Relaxed structures from a DFT study of the Σ5 (310)[001] symmetric tilt grain boundary in θ-CuAl2

They can include metastable forms and reference structures, such as a clean host or a free molecule. Learned potentials proposed many of the starting structures, and made any amorphous part.

One form of the boundary (56 Al and 28 Cu atoms), relaxed in r2SCAN:
84
Lattice="4.7997 0 0 2.3999 9.4891 0 0 0 26.7024" pbc="T T T"
Cu 3.601 6.658 0.011
Cu 5.998 6.658 0.011
Al 2.4 8.897 0.278
Al 4.8 2.554 0.363
Al 4.8 4.989 1.529
Al 4.8 8.186 1.664
Cu 1.204 0.93 1.955
Cu 3.595 0.93 1.955
Al 2.4 3.191 2.124
Al 2.4 6.372 2.228
Al 4.8 2.542 3.474
Al 2.4 8.766 3.498
Cu 1.227 4.745 3.758
Cu 3.573 4.745 3.758
Al 4.8 6.935 4.104
Al 2.4 0.685 4.23
Al 4.8 1.188 5.745
Al 2.4 3.105 5.745
Al 4.8 4.259 5.745
Al 2.4 6.095 5.745
Cu 3.597 8.432 5.745
Cu 6.003 8.432 5.745
Al 2.4 0.685 7.259
Al 4.8 6.935 7.385
Cu 1.227 4.745 7.731
Cu 3.573 4.745 7.731
Al 4.8 2.542 8.016
Al 2.4 8.766 7.991
Al 2.4 6.372 9.262
Al 2.4 3.191 9.366
Cu 1.204 0.93 9.535
Cu 3.595 0.93 9.535
Al 4.8 8.186 9.825
Al 4.8 4.989 9.961
Al 4.8 2.554 11.126
Al 2.4 8.897 11.211
Cu 3.601 6.658 11.478
Cu 5.998 6.658 11.478
Al 2.4 1.196 11.798
Al 2.4 4.412 11.751
Al 4.8 8.293 13.043
Al 4.8 5.077 13.09
Cu 1.201 2.831 13.362
Cu 3.598 2.831 13.362
Al 4.8 0.592 13.629
Al 2.4 6.935 13.715
Al 2.4 4.5 14.88
Al 2.4 1.303 15.015
Cu 3.604 8.559 15.306
Cu 5.995 8.559 15.306
Al 4.8 6.298 15.475
Al 4.8 3.117 15.579
Al 4.8 0.723 16.849
Al 2.4 6.947 16.825
Cu 3.627 4.744 17.109
Cu 5.973 4.744 17.109
Al 2.4 2.554 17.455
Al 4.8 8.804 17.581
Cu 1.197 1.057 19.096
Cu 3.603 1.057 19.096
Al 4.8 3.394 19.096
Al 2.4 5.23 19.096
Al 4.8 6.384 19.096
Al 2.4 8.301 19.096
Al 4.8 8.804 20.61
Al 2.4 2.554 20.737
Cu 3.627 4.744 21.083
Cu 5.973 4.744 21.083
Al 4.8 0.723 21.343
Al 2.4 6.947 21.367
Al 4.8 3.117 22.613
Al 4.8 6.298 22.717
Cu 3.604 8.559 22.886
Cu 5.995 8.559 22.886
Al 2.4 1.303 23.177
Al 2.4 4.5 23.312
Al 2.4 6.935 24.477
Al 4.8 0.592 24.563
Cu 1.201 2.831 24.829
Cu 3.598 2.831 24.829
Al 4.8 5.077 25.102
Al 4.8 8.293 25.149
Al 2.4 1.196 26.394
Al 2.4 4.412 26.441

One form of the boundary (112 Al and 56 Cu atoms), relaxed in r2SCAN:
168
Lattice="9.5995 0 0 2.3999 9.4891 0 0 0 26.6994" pbc="T T T"
Al 9.702 1.238 0.004
Al 4.903 1.274 0.017
Al 9.699 4.455 0.061
Cu 3.686 6.717 0.301
Cu 6.1 6.727 0.31
Cu 8.499 6.709 0.332
Cu 10.899 6.695 0.311
Al 4.879 8.935 0.589
Al 9.685 8.939 0.606
Al 2.498 2.599 0.673
Al 7.308 2.606 0.677
Al 2.51 5.045 1.868
Al 7.295 5.064 1.874
Al 2.483 8.201 1.987
Al 7.296 8.196 1.996
Al 4.889 3.361 2.225
Cu 3.673 0.929 2.257
Cu 8.491 0.938 2.255
Cu 1.276 0.966 2.289
Cu 6.064 1.015 2.316
Al 9.739 3.242 2.412
Al 4.893 6.34 2.51
Al 9.704 6.37 2.542
Al 7.418 2.659 3.644
Al 2.535 2.574 3.769
Al 4.687 8.712 3.815
Al 9.663 8.724 3.771
Cu 1.244 4.736 4.071
Cu 3.836 4.762 4.097
Cu 8.453 4.807 4.092
Al 4.728 0.228 4.439
Al 7.032 6.807 4.42
Al 2.438 6.895 4.425
Cu 5.134 2.606 4.475
Al 9.55 0.77 4.591
Al 6.746 4.299 5.724
Al 6.922 1.181 5.942
Al 9.389 3.191 6.005
Al 2.43 4.127 6.026
Al 9.586 6.089 6.022
Cu 10.729 8.45 6.038
Al 2.396 1.157 6.06
Cu 8.352 8.317 6.062
Cu 5.901 8.356 6.094
Cu 3.51 8.458 6.078
Al 4.67 6.119 6.151
Al 4.694 2.875 6.824
Al 9.508 0.721 7.541
Al 4.728 0.38 7.706
Al 2.291 6.916 7.697
Al 7.148 6.874 7.721
Cu 8.318 4.657 7.868
Cu 5.917 4.71 8.024
Cu 10.679 4.698 7.97
Cu 3.524 4.738 8.085
Al 7.129 2.466 8.261
Al 4.672 8.701 8.338
Al 9.573 8.713 8.302
Al 2.312 2.509 8.367
Al 9.508 6.299 9.526
Al 9.494 3.171 9.617
Al 4.719 6.327 9.581
Al 4.735 3.14 9.708
Cu 1.11 0.903 9.849
Cu 8.326 0.895 9.826
Cu 3.515 0.876 9.895
Cu 5.926 0.867 9.884
Al 2.317 8.148 10.137
Al 7.107 8.135 10.148
Al 7.136 4.943 10.211
Al 2.294 4.951 10.26
Al 2.312 2.521 11.442
Al 7.115 2.505 11.42
Al 4.704 8.839 11.533
Al 9.521 8.84 11.523
Cu 3.498 6.612 11.795
Cu 5.906 6.596 11.79
Cu 8.311 6.601 11.756
Cu 10.704 6.606 11.782
Al 9.524 4.351 12.023
Al 4.706 1.12 12.135
Al 9.509 1.146 12.103
Al 4.685 4.366 12.073
Al 7.116 4.949 13.26
Al 2.3 5.034 13.411
Al 7.096 8.215 13.367
Al 2.297 8.252 13.354
Cu 1.1 2.794 13.661
Cu 3.5 2.78 13.682
Cu 5.899 2.762 13.66
Cu 8.314 2.772 13.651
Al 7.121 0.554 13.938
Al 2.315 0.55 13.955
Al 4.691 6.883 14.026
Al 9.501 6.89 14.023
Al 4.704 4.425 15.224
Al 9.489 4.444 15.218
Al 4.704 1.293 15.345
Al 9.516 1.288 15.337
Al 7.11 6.129 15.575
Cu 10.723 8.523 15.639
Cu 3.508 8.551 15.605
Cu 8.326 8.56 15.607
Cu 5.936 8.474 15.666
Al 2.26 6.247 15.762
Al 2.296 3.119 15.892
Al 7.106 3.149 15.86
Al 4.581 6.83 16.993
Al 2.336 0.765 17.121
Al 9.464 6.915 17.119
Al 7.312 0.777 17.165
Cu 3.547 4.682 17.442
Cu 8.164 4.727 17.446
Cu 10.755 4.753 17.421
Al 9.561 2.594 17.775
Al 4.968 2.682 17.77
Cu 6.866 6.883 17.825
Al 7.271 9.261 17.788
Al 2.45 8.719 17.941
Al 5.253 5.19 19.074
Al 5.077 8.308 19.291
Cu 1.27 1.039 19.387
Cu 8.49 1.031 19.428
Cu 6.098 1.133 19.444
Cu 3.647 1.172 19.412
Al 2.413 3.4 19.371
Al 9.569 5.362 19.376
Al 2.61 6.298 19.354
Al 9.604 8.332 19.41
Al 7.33 3.37 19.5
Al 7.305 6.614 20.174
Al 2.491 8.768 20.89
Al 9.708 2.573 21.047
Al 4.851 2.615 21.071
Al 7.272 9.109 21.055
Cu 3.682 4.832 21.217
Cu 1.321 4.791 21.32
Cu 6.082 4.779 21.374
Cu 8.475 4.751 21.434
Al 4.871 7.023 21.611
Al 2.427 0.777 21.652
Al 7.327 0.788 21.687
Al 9.688 6.98 21.717
Al 2.491 3.19 22.875
Al 7.281 3.162 22.931
Al 2.505 6.318 22.966
Al 7.264 6.349 23.058
Cu 3.673 8.594 23.176
Cu 6.073 8.622 23.234
Cu 8.484 8.613 23.245
Cu 10.889 8.586 23.199
Al 9.682 1.341 23.487
Al 4.893 1.354 23.498
Al 4.863 4.546 23.56
Al 9.705 4.538 23.61
Al 4.884 6.984 24.77
Al 9.687 6.968 24.792
Al 2.478 0.649 24.872
Al 7.295 0.65 24.883
Cu 1.296 2.883 25.132
Cu 3.688 2.888 25.106
Cu 6.094 2.893 25.14
Cu 8.501 2.877 25.144
Al 2.476 5.138 25.373
Al 7.314 5.123 25.423
Al 2.49 8.343 25.453
Al 7.293 8.369 25.484
Al 4.883 4.54 26.61

The boundary's supercell (112 Al and 56 Cu atoms), relaxed in r2SCAN:
168
Lattice="9.5995 0 0 -2.3999 9.4891 0 0 0 26.7024" pbc="T T T"
Cu -1.194 6.661 0.014
Cu 1.203 6.663 0.011
Cu 3.606 6.661 0.014
Cu 6.004 6.664 0.012
Al 2.408 8.908 0.271
Al 7.208 8.907 0.274
Al 0.001 2.558 0.359
Al 4.8 2.56 0.36
Al 0.014 4.993 1.533
Al 4.813 4.995 1.533
Al 0.009 8.196 1.66
Al 4.806 8.195 1.662
Cu 1.215 0.941 1.956
Cu 3.607 0.938 1.956
Cu 6.015 0.941 1.954
Cu 8.405 0.937 1.958
Al 2.415 3.204 2.123
Al 7.214 3.205 2.124
Al 2.409 6.377 2.231
Al 7.21 6.379 2.232
Al 0.012 2.55 3.472
Al 4.813 2.552 3.477
Al 2.415 8.77 3.496
Al 7.218 8.771 3.499
Cu 1.242 4.754 3.764
Cu 3.589 4.754 3.761
Cu 6.044 4.755 3.761
Cu 8.391 4.755 3.764
Al 0.017 6.948 4.095
Al 4.818 6.95 4.095
Al 2.418 0.695 4.23
Al 7.211 0.695 4.23
Al 0.012 1.199 5.744
Al 4.812 1.196 5.743
Al 2.435 3.11 5.738
Al 7.206 3.11 5.747
Al 0.02 4.223 5.744
Al 4.82 4.279 5.747
Al 2.411 6.104 5.747
Al 7.218 6.105 5.747
Cu -1.185 8.443 5.744
Cu 1.22 8.435 5.744
Cu 3.614 8.44 5.743
Cu 6.02 8.441 5.745
Al 2.417 0.695 7.258
Al 7.213 0.695 7.258
Al 0.014 6.944 7.392
Al 4.815 6.948 7.393
Cu 1.241 4.752 7.725
Cu 3.589 4.752 7.732
Cu 6.043 4.754 7.733
Cu 8.39 4.75 7.724
Al 0.014 2.548 8.018
Al 4.813 2.55 8.012
Al 2.419 8.77 7.989
Al 7.217 8.767 7.99
Al 2.41 6.378 9.256
Al 7.212 6.375 9.258
Al 2.414 3.199 9.364
Al 7.215 3.2 9.364
Cu 1.216 0.937 9.535
Cu 3.607 0.934 9.532
Cu 6.016 0.938 9.534
Cu 8.407 0.932 9.531
Al 0.009 8.192 9.828
Al 4.809 8.193 9.831
Al 0.013 4.987 9.956
Al 4.814 4.989 9.958
Al 0.002 2.554 11.13
Al 4.801 2.554 11.131
Al 2.41 8.902 11.215
Al 7.211 8.902 11.217
Cu -1.192 6.655 11.475
Cu 1.206 6.658 11.477
Cu 3.608 6.656 11.475
Cu 6.006 6.659 11.477
Al 7.203 4.406 11.748
Al 2.404 1.192 11.797
Al 7.205 1.192 11.796
Al 2.402 4.406 11.751
Al -0.004 8.292 13.043
Al 4.796 8.293 13.044
Al 0 5.078 13.09
Al 4.799 5.078 13.089
Cu 1.196 2.825 13.363
Cu 3.594 2.828 13.365
Cu 5.996 2.826 13.363
Cu 8.393 2.828 13.365
Al -0.009 0.582 13.626
Al 4.791 0.581 13.622
Al 2.399 6.929 13.711
Al 7.199 6.931 13.71
Al 2.387 4.494 14.884
Al 7.186 4.496 14.884
Al 2.393 1.294 15.013
Al 7.191 1.293 15.012
Cu 1.185 8.548 15.305
Cu 5.985 8.548 15.307
Cu -1.205 8.552 15.309
Cu 3.593 8.551 15.307
Al -0.014 6.284 15.476
Al 4.785 6.285 15.475
Al -0.011 3.11 15.583
Al 4.791 3.112 15.582
Al 4.784 0.719 16.847
Al 2.387 6.937 16.828
Al 7.187 6.939 16.824
Al -0.018 0.718 16.851
Cu -1.192 4.734 17.115
Cu 1.156 4.734 17.112
Cu 3.61 4.735 17.112
Cu 5.958 4.735 17.116
Al 2.381 2.539 17.447
Al 7.183 2.542 17.446
Al -0.012 8.794 17.581
Al 4.782 8.794 17.581
Cu 1.18 1.048 19.096
Cu 3.585 1.049 19.094
Cu 8.384 1.046 19.095
Cu 5.979 1.054 19.095
Al -0.018 3.384 19.098
Al 4.788 3.385 19.098
Al 2.38 5.21 19.098
Al 7.18 5.266 19.095
Al -0.006 6.379 19.099
Al 4.765 6.379 19.09
Al 2.388 8.293 19.094
Al 7.187 8.29 19.095
Al -0.013 8.794 20.609
Al 4.783 8.794 20.61
Al 2.385 2.541 20.744
Al 7.186 2.545 20.744
Cu -1.19 4.739 21.075
Cu 1.157 4.735 21.084
Cu 3.611 4.737 21.084
Cu 5.958 4.737 21.076
Al -0.017 0.722 21.341
Al 4.781 0.719 21.34
Al 2.387 6.939 21.363
Al 7.185 6.941 21.369
Al -0.013 3.114 22.609
Al 4.79 3.111 22.607
Al -0.016 6.289 22.715
Al 4.785 6.29 22.716
Cu -1.208 8.557 22.883
Cu 1.184 8.551 22.885
Cu 3.593 8.555 22.883
Cu 5.983 8.552 22.886
Al 2.391 1.297 23.182
Al 7.191 1.297 23.179
Al 2.386 4.5 23.309
Al 7.187 4.502 23.307
Al 2.398 6.935 24.482
Al 7.197 6.935 24.481
Al -0.011 0.587 24.568
Al 4.789 0.587 24.566
Cu 1.194 2.83 24.829
Cu 3.592 2.833 24.827
Cu 5.994 2.831 24.828
Cu 8.392 2.834 24.826
Al -0.003 5.084 25.1
Al 4.797 5.083 25.102
Al -0.005 8.297 25.147
Al 4.795 8.297 25.148
Al 2.404 1.196 26.395
Al 7.204 1.197 26.394
Al 2.401 4.412 26.441
Al 7.2 4.411 26.442

The cleaved cell (56 Al and 28 Cu atoms), relaxed in r2SCAN:
84
Lattice="4.7997 0 0 2.3999 9.4891 0 0 0 39.7024" pbc="T T F"
Al 2.402 0.117 7.236
Al 4.801 6.877 7.308
Cu 1.192 4.708 7.51
Cu 3.611 4.708 7.51
Al 4.801 2.57 7.889
Al 2.402 8.735 7.856
Al 2.402 6.316 8.991
Al 2.402 3.174 9.064
Cu 1.206 0.944 9.359
Cu 3.597 0.944 9.359
Al 4.801 5.036 9.738
Al 4.801 8.213 9.696
Al 4.801 2.578 10.897
Al 2.402 8.9 11.015
Cu 3.598 6.667 11.269
Cu 6.005 6.667 11.269
Al 2.402 4.423 11.482
Al 2.402 1.206 11.615
Al 4.801 8.307 12.834
Al 4.801 5.11 12.866
Cu 1.203 2.872 13.138
Cu 3.601 2.872 13.138
Al 4.801 0.621 13.414
Al 2.402 6.961 13.501
Al 2.402 4.523 14.685
Al 2.402 1.341 14.805
Cu 3.605 8.591 15.099
Cu 5.998 8.591 15.099
Al 4.801 6.333 15.273
Al 4.801 3.141 15.374
Al 4.801 0.76 16.64
Al 2.402 6.985 16.626
Cu 3.628 4.779 16.907
Cu 5.974 4.779 16.907
Al 2.402 2.585 17.242
Al 4.801 8.845 17.377
Cu 1.198 1.093 18.888
Cu 3.605 1.093 18.888
Al 4.801 3.423 18.894
Al 2.402 5.254 18.903
Al 4.801 6.408 18.872
Al 2.402 8.339 18.899
Al 4.801 8.835 20.406
Al 2.402 2.576 20.544
Cu 3.628 4.767 20.891
Cu 5.975 4.767 20.891
Al 4.801 0.738 21.14
Al 2.402 6.968 21.174
Al 4.801 3.129 22.41
Al 4.801 6.316 22.534
Cu 3.605 8.575 22.695
Cu 5.998 8.575 22.695
Al 2.402 1.321 22.979
Al 2.402 4.519 23.124
Al 2.402 6.94 24.302
Al 4.801 0.598 24.376
Cu 1.202 2.842 24.633
Cu 3.601 2.842 24.633
Al 4.801 5.089 24.924
Al 4.801 8.275 24.955
Al 2.402 1.2 26.186
Al 2.402 4.397 26.283
Cu 3.602 6.651 26.554
Cu 6.001 6.651 26.554
Al 2.402 8.89 26.801
Al 4.801 2.579 26.874
Al 4.801 4.984 28.084
Al 4.801 8.196 28.202
Cu 1.206 0.944 28.427
Cu 3.597 0.944 28.427
Al 2.402 3.177 28.685
Al 2.402 6.338 28.796
Al 2.402 8.799 29.948
Al 4.801 2.488 30.008
Cu 1.197 4.707 30.336
Cu 3.606 4.707 30.336
Al 4.801 6.938 30.619
Al 2.402 0.6 30.704
Al 2.402 6.333 31.801
Al 2.402 3.018 31.853
Cu 3.591 8.473 32.176
Cu 6.012 8.473 32.176
Al 4.801 1.156 32.393
Al 4.801 3.887 32.466

The cleaved cell (56 Al and 28 Cu atoms), relaxed in r2SCAN:
84
Lattice="4.7997 0 0 2.3999 9.4891 0 0 0 39.7024" pbc="T T F"
Al 4.988 6.802 6.834
Cu 1.256 4.616 7.014
Cu 3.674 4.665 7.015
Al 4.808 2.523 7.441
Al 2.263 8.7 7.486
Al 2.416 3.093 8.543
Al 2.474 6.238 8.497
Cu 1.172 0.89 8.861
Cu 3.562 0.914 8.886
Al 4.747 8.2 9.13
Al 4.841 4.997 9.24
Al 4.775 2.542 10.403
Al 2.376 8.875 10.514
Cu 3.599 6.641 10.762
Cu 6.005 6.648 10.755
Al 2.401 4.405 10.954
Al 2.376 1.195 11.11
Al 4.797 8.276 12.311
Al 4.798 5.105 12.372
Cu 1.191 2.87 12.622
Cu 3.592 2.867 12.636
Al 4.792 0.624 12.906
Al 2.401 6.937 12.994
Al 2.403 4.516 14.173
Al 2.391 1.332 14.295
Cu 3.598 8.582 14.573
Cu 5.992 8.582 14.57
Al 4.795 6.329 14.772
Al 4.802 3.129 14.867
Al 4.799 0.748 16.124
Al 2.398 6.97 16.105
Cu 3.631 4.768 16.398
Cu 5.977 4.766 16.39
Al 2.402 2.578 16.73
Al 4.8 8.835 16.851
Al 4.799 6.401 18.329
Cu 1.197 1.081 18.375
Cu 3.606 1.081 18.374
Al 4.802 3.413 18.381
Al 2.4 5.255 18.387
Al 2.399 8.325 18.378
Al 4.801 8.821 19.883
Al 2.402 2.567 20.022
Cu 3.627 4.754 20.374
Cu 5.974 4.754 20.371
Al 4.801 0.738 20.631
Al 2.4 6.955 20.662
Al 4.799 3.123 21.9
Al 4.801 6.306 22.001
Cu 3.603 8.566 22.173
Cu 5.996 8.566 22.172
Al 2.399 1.308 22.459
Al 2.4 4.501 22.6
Al 2.4 6.929 23.771
Al 4.799 0.592 23.855
Cu 1.201 2.831 24.119
Cu 3.598 2.831 24.12
Al 4.801 5.082 24.387
Al 4.801 8.272 24.433
Al 2.4 1.186 25.669
Al 2.4 4.393 25.75
Cu 3.6 6.643 26.013
Cu 6.002 6.643 26.014
Al 2.401 8.881 26.283
Al 4.8 2.563 26.361
Al 4.802 5.001 27.544
Al 4.801 8.169 27.69
Cu 1.201 0.933 27.917
Cu 3.6 0.933 27.917
Al 2.4 3.161 28.156
Al 2.401 6.362 28.262
Al 4.801 2.51 29.531
Al 2.401 8.784 29.451
Cu 1.21 4.715 29.766
Cu 3.592 4.715 29.763
Al 2.401 0.625 30.119
Al 4.802 6.905 30.125
Al 2.4 3.105 31.437
Al 2.403 6.2 31.496
Cu 3.591 8.46 31.671
Cu 6.013 8.46 31.672
Al 4.803 1.287 31.928
Al 4.8 4.342 31.963
Al 2.403 0.799 32.868
